Relaxed structures from a DFT study of NiCp2 adsorbed on bare CoSi2(111), ending in a Si-Co-Si trilayer

They can include metastable forms and reference structures, such as a clean host or a free molecule. Learned potentials proposed many of the starting structures, and made any amorphous part.

A slab (C10Co27H10NiSi54), relaxed in r2SCAN+rVV10 with the first 27 atoms held:
102
Lattice="11.2586 0 0 -5.6293 9.7502 0 0 0 29" pbc="T T F"
Si 0 0 5
Si 3.753 0 5
Si 7.506 0 5
Si -1.876 3.25 5
Si 1.876 3.25 5
Si 5.629 3.25 5
Si -3.753 6.5 5
Si 0 6.5 5
Si 3.753 6.5 5
Co 0 2.167 5.766
Co 3.753 2.167 5.766
Co 7.506 2.167 5.766
Co -1.876 5.417 5.766
Co 1.876 5.417 5.766
Co 5.629 5.417 5.766
Co -3.753 8.667 5.766
Co 0 8.667 5.766
Co 3.753 8.667 5.766
Si 1.876 1.083 6.532
Si 5.629 1.083 6.532
Si 9.382 1.083 6.532
Si 0 4.333 6.532
Si 3.753 4.333 6.532
Si 7.506 4.333 6.532
Si -1.876 7.583 6.532
Si 1.876 7.583 6.532
Si 5.629 7.583 6.532
Si -0.003 2.168 8.028
Si 3.746 2.182 8.045
Si 7.523 2.173 8.036
Si -1.849 5.395 8.039
Si 1.877 5.413 8.032
Si 5.616 5.416 8.044
Si 0.017 8.648 8.046
Si -3.771 8.672 8.046
Si 3.757 8.663 8.034
Co 5.634 1.085 8.828
Co 9.387 1.082 8.828
Co 7.519 4.339 8.823
Co -1.875 7.567 8.817
Co 1.868 1.106 8.86
Co 0.03 4.317 8.867
Co 3.732 4.34 8.89
Co 1.897 7.565 8.859
Co 5.617 7.576 8.859
Si -1.879 9.74 9.539
Si -1.867 3.248 9.625
Si 5.64 3.258 9.576
Si -3.751 6.498 9.62
Si 0.008 6.49 9.619
Si 1.892 9.74 9.61
Si 5.626 9.747 9.633
Si 1.875 3.251 9.716
Si 3.76 6.499 9.696
Si 1.88 1.093 11.145
Si 5.695 1.066 11.112
Si 9.381 1.085 11.101
Si 7.527 4.337 11.105
Si -1.866 7.567 11.1
Si 5.63 7.577 11.145
Si 0.015 4.313 11.167
Si 3.733 4.335 11.175
Si 1.896 7.564 11.151
Co 3.775 0.001 11.805
Co 0.023 0.001 11.937
Co 5.64 3.243 11.851
Co 9.369 3.256 11.922
Co -3.728 6.506 11.922
Co -0.004 6.492 11.911
Co 1.9 9.735 11.912
Co 1.851 3.239 12.136
Co 3.774 6.489 12.059
Si 3.81 2.128 12.498
Si 5.706 5.409 12.526
Si -3.724 8.662 12.519
Si -0.01 8.67 12.506
Si 3.785 8.709 12.537
Si -0.116 2.124 12.569
Si 7.508 2.159 12.574
Si -1.879 5.416 12.586
Si 1.836 5.491 12.666
H 1.685 3.152 13.83
C 2.78 2.795 14.073
H 4.29 4.488 14.201
H 1.814 8.296 14.548
Ni 3.018 5.766 14.619
H 2.157 0.761 14.792
C 3.605 3.806 14.768
C 2.741 1.652 14.975
C 2.213 7.553 15.223
H 4.346 8.207 15.462
H 0.426 6.277 15.662
C 3.555 7.523 15.728
C 1.468 6.495 15.837
C 4.103 3.199 15.924
C 3.562 1.904 16.055
H 4.835 3.64 16.586
C 2.367 5.772 16.64
C 3.657 6.411 16.575
H 3.779 1.209 16.854
H 4.551 6.076 17.078
H 2.142 4.872 17.192

A slab (C10Co27H10NiSi54), relaxed in r2SCAN+rVV10 with the first 27 atoms held:
102
Lattice="11.2586 0 0 -5.6293 9.7502 0 0 0 29" pbc="T T F"
Si 0 0 5
Si 3.753 0 5
Si 7.506 0 5
Si -1.876 3.25 5
Si 1.876 3.25 5
Si 5.629 3.25 5
Si -3.753 6.5 5
Si 0 6.5 5
Si 3.753 6.5 5
Co 0 2.167 5.766
Co 3.753 2.167 5.766
Co 7.506 2.167 5.766
Co -1.876 5.417 5.766
Co 1.876 5.417 5.766
Co 5.629 5.417 5.766
Co -3.753 8.667 5.766
Co 0 8.667 5.766
Co 3.753 8.667 5.766
Si 1.876 1.083 6.532
Si 5.629 1.083 6.532
Si 9.382 1.083 6.532
Si 0 4.333 6.532
Si 3.753 4.333 6.532
Si 7.506 4.333 6.532
Si -1.876 7.583 6.532
Si 1.876 7.583 6.532
Si 5.629 7.583 6.532
Si 0.001 2.163 8.03
Si 3.748 2.171 8.043
Si 7.517 2.171 8.044
Si -1.874 5.407 8.041
Si 1.883 5.407 8.04
Si 5.634 5.416 8.038
Si -3.758 8.668 8.04
Si 0.006 8.665 8.044
Si 3.767 8.666 8.04
Co 1.867 1.087 8.836
Co 9.396 1.084 8.836
Co 0.004 4.317 8.832
Co -1.877 7.58 8.848
Co 1.889 7.578 8.849
Co 5.633 1.086 8.853
Co 3.76 4.334 8.851
Co 7.508 4.335 8.851
Co 5.636 7.579 8.854
Si 3.746 0.001 9.578
Si 7.517 0 9.585
Si -1.873 3.247 9.635
Si 1.883 3.249 9.637
Si 5.634 3.257 9.641
Si 0.004 6.489 9.574
Si 3.765 6.496 9.648
Si 7.506 6.496 9.648
Si -5.627 9.745 9.642
Si 1.857 1.093 11.122
Si 9.406 1.086 11.122
Si 0.01 4.303 11.118
Si 3.761 4.337 11.142
Si 7.517 4.336 11.141
Si 5.64 7.579 11.146
Si 5.635 1.089 11.161
Si -1.872 7.577 11.153
Si 1.896 7.572 11.153
Co 3.736 0.014 11.846
Co 0.01 6.47 11.838
Co 0.003 0.007 11.949
Co 7.519 0.005 11.856
Co -1.861 3.241 11.936
Co 1.877 3.246 11.941
Co 5.638 3.254 11.946
Co -3.74 6.499 11.958
Co 3.763 6.498 11.958
Si 3.749 2.179 12.539
Si 7.523 2.172 12.535
Si -0.005 8.653 12.532
Si 0.004 2.169 12.611
Si -1.864 5.402 12.554
Si 1.876 5.41 12.565
Si 5.637 5.419 12.602
Si -3.76 8.671 12.553
Si 3.761 8.671 12.555
C -0.14 8.599 14.539
H -0.655 7.661 14.739
C 4.841 0.064 15.098
H 3.776 0.247 15.075
H 1.975 7.979 15.105
C 1.213 8.747 15.134
C 7.089 0.36 15.434
C 5.82 1.027 15.431
H 8.049 0.806 15.644
H 5.647 2.073 15.637
Ni 0.292 9.395 16.878
H -0.662 6.894 17.739
C -0.332 7.851 18.109
H -2.205 9.059 18.168
H 1.881 7.587 18.314
C -1.142 8.992 18.338
C 1.014 8.223 18.414
C 5.323 0.298 18.834
C 1.016 9.57 18.898
H 4.991 1.293 19.089
H 7.515 0.378 19.204

A slab (C10Co27H10NiSi54), relaxed in r2SCAN+rVV10 with the first 27 atoms held:
102
Lattice="11.2586 0 0 -5.6293 9.7502 0 0 0 29" pbc="T T F"
Si 0 0 5
Si 3.753 0 5
Si 7.506 0 5
Si -1.876 3.25 5
Si 1.876 3.25 5
Si 5.629 3.25 5
Si -3.753 6.5 5
Si 0 6.5 5
Si 3.753 6.5 5
Co 0 2.167 5.766
Co 3.753 2.167 5.766
Co 7.506 2.167 5.766
Co -1.876 5.417 5.766
Co 1.876 5.417 5.766
Co 5.629 5.417 5.766
Co -3.753 8.667 5.766
Co 0 8.667 5.766
Co 3.753 8.667 5.766
Si 1.876 1.083 6.532
Si 5.629 1.083 6.532
Si 9.382 1.083 6.532
Si 0 4.333 6.532
Si 3.753 4.333 6.532
Si 7.506 4.333 6.532
Si -1.876 7.583 6.532
Si 1.876 7.583 6.532
Si 5.629 7.583 6.532
Si 0.003 2.167 8.03
Si 3.752 2.169 8.041
Si 7.518 2.171 8.04
Si -1.876 5.404 8.04
Si 1.883 5.405 8.044
Si 5.636 5.413 8.038
Si -3.757 8.666 8.04
Si 0.003 8.663 8.044
Si 3.768 8.669 8.043
Co 1.869 1.088 8.831
Co 5.635 1.085 8.849
Co 9.399 1.089 8.838
Co 0.003 4.321 8.835
Co -1.879 7.575 8.847
Co 3.763 4.33 8.851
Co 7.508 4.33 8.855
Co 1.886 7.579 8.854
Co 5.636 7.577 8.851
Si 3.749 0.001 9.571
Si 7.519 0.006 9.58
Si -1.872 3.25 9.643
Si 1.882 3.249 9.634
Si 5.636 3.252 9.648
Si 0.002 6.49 9.584
Si 3.766 6.492 9.64
Si 7.506 6.492 9.649
Si -5.623 9.745 9.637
Si 1.864 1.09 11.116
Si 9.419 1.096 11.123
Si 0.008 4.312 11.122
Si 3.768 4.323 11.142
Si 7.515 4.327 11.146
Si 5.647 7.575 11.142
Si 5.641 1.083 11.154
Si -1.877 7.572 11.152
Si 1.897 7.577 11.162
Co 3.738 0.005 11.835
Co 7.543 0.009 11.848
Co 0.013 0.002 11.941
Co 1.876 3.241 11.934
Co 0.013 6.487 11.855
Co 3.767 6.491 11.945
Co -1.856 3.245 11.95
Co 5.638 3.24 11.959
Co -3.744 6.493 11.959
Si 1.883 5.401 12.534
Si 0.004 8.679 12.532
Si 3.778 8.664 12.54
Si 0.01 2.163 12.611
Si 3.745 2.163 12.553
Si 7.525 2.171 12.556
Si -1.865 5.407 12.557
Si 5.638 5.41 12.602
Si -3.747 8.671 12.564
C 0.027 8.827 14.538
H 5.114 0.001 14.736
H -1.591 7.33 15.105
C -0.541 7.591 15.133
C 1.402 8.761 15.098
H 2.106 9.581 15.076
C 0.503 6.679 15.432
C 1.727 7.425 15.429
H 0.393 5.625 15.641
H 2.713 7.037 15.635
Ni 0.491 8.047 16.878
H 4.549 0.459 17.75
C -0.466 9.401 18.116
H 7.203 0.549 18.204
H -1.905 7.697 18.286
C -0.899 8.07 18.401
C 0.931 9.447 18.36
C 1.348 8.164 18.848
C 0.221 7.322 18.886
H 2.359 7.891 19.111
H 0.207 6.283 19.178

A slab (C10Co27H10NiSi54), relaxed in rev-vdW-DF2 with the first 27 atoms held:
102
Lattice="11.3464 0 0 -5.6732 9.8263 0 0 0 29.2262" pbc="T T F"
Si 0 0 5.039
Si 3.782 0 5.039
Si 7.564 0 5.039
Si -1.891 3.275 5.039
Si 1.891 3.275 5.039
Si 5.673 3.275 5.039
Si -3.782 6.551 5.039
Si 0 6.551 5.039
Si 3.782 6.551 5.039
Co 0 2.184 5.811
Co 3.782 2.184 5.811
Co 7.565 2.184 5.811
Co -1.891 5.459 5.811
Co 1.891 5.459 5.811
Co 5.673 5.459 5.811
Co -3.782 8.735 5.811
Co 0 8.735 5.811
Co 3.782 8.735 5.811
Si 1.891 1.091 6.583
Si 5.673 1.091 6.583
Si 9.455 1.091 6.583
Si 0 4.367 6.583
Si 3.782 4.367 6.583
Si 7.564 4.367 6.583
Si -1.891 7.642 6.583
Si 1.891 7.642 6.583
Si 5.673 7.642 6.583
Si -0.002 2.184 8.09
Si 3.778 2.196 8.107
Si 7.581 2.189 8.096
Si -1.865 5.438 8.101
Si 1.891 5.453 8.095
Si 5.657 5.456 8.107
Si -3.799 8.741 8.109
Si 0.016 8.716 8.107
Si 3.786 8.73 8.096
Co 1.884 1.114 8.933
Co 5.681 1.093 8.895
Co 9.461 1.09 8.899
Co 0.029 4.348 8.941
Co 7.575 4.373 8.894
Co -1.89 7.627 8.886
Co 1.912 7.623 8.932
Co 5.66 7.634 8.933
Co 3.759 4.371 8.965
Si -1.891 9.817 9.637
Si -1.885 3.272 9.71
Si 5.683 3.281 9.669
Si -3.779 6.548 9.705
Si 0.006 6.541 9.702
Si 1.906 9.815 9.694
Si 5.67 9.824 9.72
Si 1.888 3.274 9.806
Si 3.789 6.548 9.783
Si 1.895 1.103 11.24
Si 5.741 1.071 11.193
Si 9.452 1.093 11.193
Si 7.578 4.37 11.195
Si -1.879 7.632 11.189
Si 1.911 7.624 11.244
Si 5.675 7.635 11.241
Si 0.009 4.344 11.26
Si 3.757 4.366 11.274
Co 3.804 0.004 11.922
Co 0.025 0.001 12.04
Co 5.678 3.266 11.963
Co 9.432 3.281 12.025
Co -0.005 6.543 12.01
Co -3.755 6.559 12.023
Co 1.916 9.809 12.015
Co 1.858 3.266 12.239
Co 3.804 6.538 12.159
Si 3.837 2.143 12.629
Si -0.014 8.74 12.647
Si -0.128 2.138 12.697
Si 7.558 2.173 12.71
Si -1.894 5.46 12.717
Si 5.755 5.451 12.661
Si -3.75 8.73 12.661
Si 3.815 8.775 12.671
Si 1.846 5.536 12.784
H 1.688 3.197 13.966
C 2.781 2.831 14.205
H 4.318 4.513 14.31
Ni 3.02 5.806 14.748
H 1.802 8.351 14.678
H 2.155 0.788 14.933
C 3.623 3.842 14.889
C 2.745 1.685 15.111
C 2.199 7.599 15.357
H 4.335 8.266 15.632
H 0.4 6.308 15.769
C 3.538 7.57 15.882
C 1.448 6.53 15.956
C 4.129 3.232 16.05
C 3.58 1.937 16.19
H 4.877 3.673 16.709
C 3.632 6.453 16.734
C 2.34 5.805 16.777
H 3.804 1.237 16.993
H 2.107 4.899 17.33
H 4.526 6.121 17.256

A slab (C10Co27H10NiSi54), relaxed in vdW-DF2 with the first 27 atoms held:
102
Lattice="11.6053 0 0 -5.8027 10.0505 0 0 0 29.8932" pbc="T T F"
Si 0 0 5.154
Si 3.869 0 5.154
Si 7.737 0 5.154
Si -1.934 3.35 5.154
Si 1.934 3.35 5.154
Si 5.802 3.35 5.154
Si -3.869 6.7 5.154
Si 0 6.7 5.154
Si 3.869 6.7 5.154
Co 0 2.234 5.944
Co 3.869 2.234 5.944
Co 7.737 2.234 5.944
Co -1.934 5.584 5.944
Co 1.934 5.584 5.944
Co 5.802 5.584 5.944
Co -3.869 8.934 5.944
Co 0 8.934 5.944
Co 3.869 8.934 5.944
Si 1.934 1.116 6.733
Si 5.802 1.116 6.733
Si 9.671 1.116 6.733
Si 0 4.466 6.733
Si 3.869 4.466 6.733
Si 7.737 4.466 6.733
Si -1.934 7.817 6.733
Si 1.934 7.817 6.733
Si 5.802 7.817 6.733
Si 0.007 2.232 8.284
Si 3.865 2.241 8.296
Si 7.758 2.253 8.295
Si -1.932 5.574 8.259
Si 1.911 5.558 8.278
Si 5.809 5.599 8.291
Si -3.851 8.949 8.284
Si 0.001 8.91 8.291
Si 3.879 8.925 8.289
Co 5.814 1.118 9.118
Co 9.688 1.109 9.14
Co -0.025 4.452 9.108
Co 3.854 4.467 9.122
Co 7.754 4.487 9.115
Co -1.932 7.786 9.118
Co 1.934 7.786 9.107
Co 5.833 7.845 9.115
Co 1.942 1.137 9.171
Si -1.921 10.032 9.807
Si 1.945 10.031 9.835
Si 1.924 3.377 9.949
Si 5.806 3.365 9.853
Si 0.004 6.682 9.935
Si 3.898 6.71 9.929
Si 0.005 0.006 9.965
Si 9.652 3.346 9.966
Si -3.868 6.705 9.974
Si -0.108 4.441 11.438
Si 5.799 1.123 11.537
Si 9.678 1.149 11.523
Si 3.864 4.503 11.529
Si 7.744 4.479 11.481
Si -1.914 7.759 11.486
Si 1.974 7.773 11.461
Si 5.85 7.858 11.48
Si 1.91 1.259 11.586
Co -1.971 10.036 12.115
Co 5.788 3.354 12.176
Co 1.939 10.033 12.165
Co 0.003 0.046 12.341
Co 1.866 3.567 12.314
Co 0.043 6.615 12.314
Co 3.973 6.703 12.274
Co 9.636 3.357 12.355
Co -3.851 6.711 12.358
Si -0.019 8.894 12.843
Si 3.842 2.25 13.005
Si 7.69 2.234 12.975
Si 5.852 5.572 12.988
Si -3.892 8.931 12.993
Si 3.866 8.912 12.989
Si -0.004 2.27 13.065
Si -1.955 5.601 13.075
Si 2.062 5.824 13.259
Ni 3.273 7.372 14.631
C 3.772 2.052 15.009
H 2.728 1.767 15.171
H 4.75 0.017 15.334
C 4.788 1.079 15.518
H 3.67 4.281 15.474
C 4.197 3.353 15.62
H 3.068 9.919 16.026
C 5.731 1.753 16.238
C 3.187 8.865 16.223
C 5.364 3.165 16.299
H 1.075 8.121 16.344
H 5.421 8.624 16.333
C 2.133 7.918 16.398
C 4.443 8.176 16.411
H 6.599 1.319 16.714
C 2.738 6.646 16.667
C 4.162 6.821 16.7
H 5.945 3.927 16.8
H 2.209 5.727 16.865
H 4.89 6.047 16.881
